Relaxed surfaces of NbV2Re6N6 (P63/mmc)

Miller indices refer to the conventional cell with roughly a = 2.8 Å, c = 45.5 Å. A slab's termination, or an adsorbate's site, needn't be the most stable one. Unless it was free, the lattice is the bulk crystal's, which may come from another functional.

A (0001) slab with N6Re6V2 beyond the crystal's formula (N18Nb2Re18V6), relaxed in r2SCAN:
44
Lattice="2.8347 0 0 -1.4174 2.4549 0 0 0 80.2143" pbc="T T F"
N 1.417 0.818 7.59
Re 0 1.637 8.701
Re 1.417 0.818 10.852
N 0 1.637 12.297
V 1.417 0.818 13.578
N 0 1.637 14.87
Re 1.417 0.818 16.292
Re 0 1.637 18.351
N 1.417 0.818 19.781
V 0 1.637 21.066
N 1.417 0.818 22.35
Re 0 1.637 23.781
Re 1.417 0.818 25.835
N 0 1.637 27.262
Nb 1.417 0.818 28.715
N 0 1.637 30.169
Re 1.417 0.818 31.595
Re 0 1.637 33.649
N 1.417 0.818 35.082
V 0 1.637 36.364
N 1.417 0.818 37.649
Re 0 1.637 39.08
Re 1.417 0.818 41.135
N 0 1.637 42.566
V 1.417 0.818 43.851
N 0 1.637 45.132
Re 1.417 0.818 46.566
Re 0 1.637 48.619
N 1.417 0.818 50.045
Nb 0 1.637 51.499
N 1.417 0.818 52.952
Re 0 1.637 54.38
Re 1.417 0.818 56.433
N 0 1.637 57.864
V 1.417 0.818 59.148
N 0 1.637 60.433
Re 1.417 0.818 61.864
Re 0 1.637 63.922
N 1.417 0.818 65.344
V 0 1.637 66.636
N 1.417 0.818 67.917
Re 0 1.637 69.362
Re 1.417 0.818 71.513
N 0 1.637 72.624

A (0001) slab with N2 beyond the crystal's formula (N26Nb4Re24V8), relaxed in r2SCAN:
62
Lattice="2.8347 0 0 0 4.9099 0 0 0 63.2509" pbc="T T F"
N 1.417 2.007 7.733
Nb 0 1.829 8.916
N 1.417 0.775 10.409
N 0 3.215 10.408
Re 1.417 4.04 11.644
Re 0 1.587 11.729
Re 1.417 0.76 13.777
Re 0 3.229 13.758
N 0 1.588 15.225
N 1.417 4.04 15.229
V 1.417 0.769 16.49
V 0 3.224 16.485
N 0 1.588 17.781
N 1.417 4.043 17.783
Re 1.417 0.77 19.206
Re 0 3.225 19.205
Re 0 1.588 21.261
Re 1.417 4.043 21.261
N 1.417 0.771 22.692
N 0 3.226 22.692
V 0 1.59 23.977
V 1.417 4.045 23.977
N 1.417 0.772 25.26
N 0 3.227 25.26
Re 0 1.591 26.691
Re 1.417 4.046 26.691
Re 1.417 0.773 28.745
Re 0 3.228 28.745
N 0 1.592 30.172
N 1.417 4.047 30.172
Nb 1.417 0.773 31.625
Nb 0 3.228 31.625
N 0 1.592 33.079
N 1.417 4.047 33.079
Re 1.417 0.773 34.506
Re 0 3.228 34.506
Re 0 1.591 36.56
Re 1.417 4.046 36.56
N 1.417 0.772 37.991
N 0 3.227 37.991
V 0 1.59 39.274
V 1.417 4.044 39.274
N 1.417 0.771 40.559
N 0 3.226 40.559
Re 0 1.588 41.99
Re 1.417 4.043 41.99
Re 1.417 0.77 44.046
Re 0 3.225 44.045
N 0 1.588 45.468
N 1.417 4.043 45.47
V 1.417 0.769 46.766
V 0 3.224 46.761
N 0 1.586 48.022
N 1.417 4.043 48.026
Re 1.417 0.774 49.493
Re 0 3.215 49.474
Re 1.417 4.042 51.522
Re 0 1.585 51.607
N 1.417 0.76 52.843
N 0 3.23 52.842
Nb 1.417 4.284 54.335
N 0 4.462 55.518

A (0001) slab with N2Re2 beyond the crystal's formula (N14Nb2Re14V4), relaxed in r2SCAN:
34
Lattice="2.8347 0 0 -1.4174 2.4549 0 0 0 65.2602" pbc="T T F"
N 0 1.637 7.604
Re 1.417 0.818 8.715
Re 0 1.637 10.866
N 1.417 0.818 12.311
V 0 1.637 13.594
N 1.417 0.818 14.879
Re 0 1.637 16.306
Re 1.417 0.818 18.362
N 0 1.637 19.787
Nb 1.417 0.818 21.241
N 0 1.637 22.698
Re 1.417 0.818 24.121
Re 0 1.637 26.174
N 1.417 0.818 27.608
V 0 1.637 28.888
N 1.417 0.818 30.173
Re 0 1.637 31.603
Re 1.417 0.818 33.657
N 0 1.637 35.088
V 1.417 0.818 36.373
N 0 1.637 37.653
Re 1.417 0.818 39.086
Re 0 1.637 41.14
N 1.417 0.818 42.562
Nb 0 1.637 44.019
N 1.417 0.818 45.473
Re 0 1.637 46.898
Re 1.417 0.818 48.954
N 0 1.637 50.381
V 1.417 0.818 51.667
N 0 1.637 52.949
Re 1.417 0.818 54.395
Re 0 1.637 56.545
N 1.417 0.818 57.656
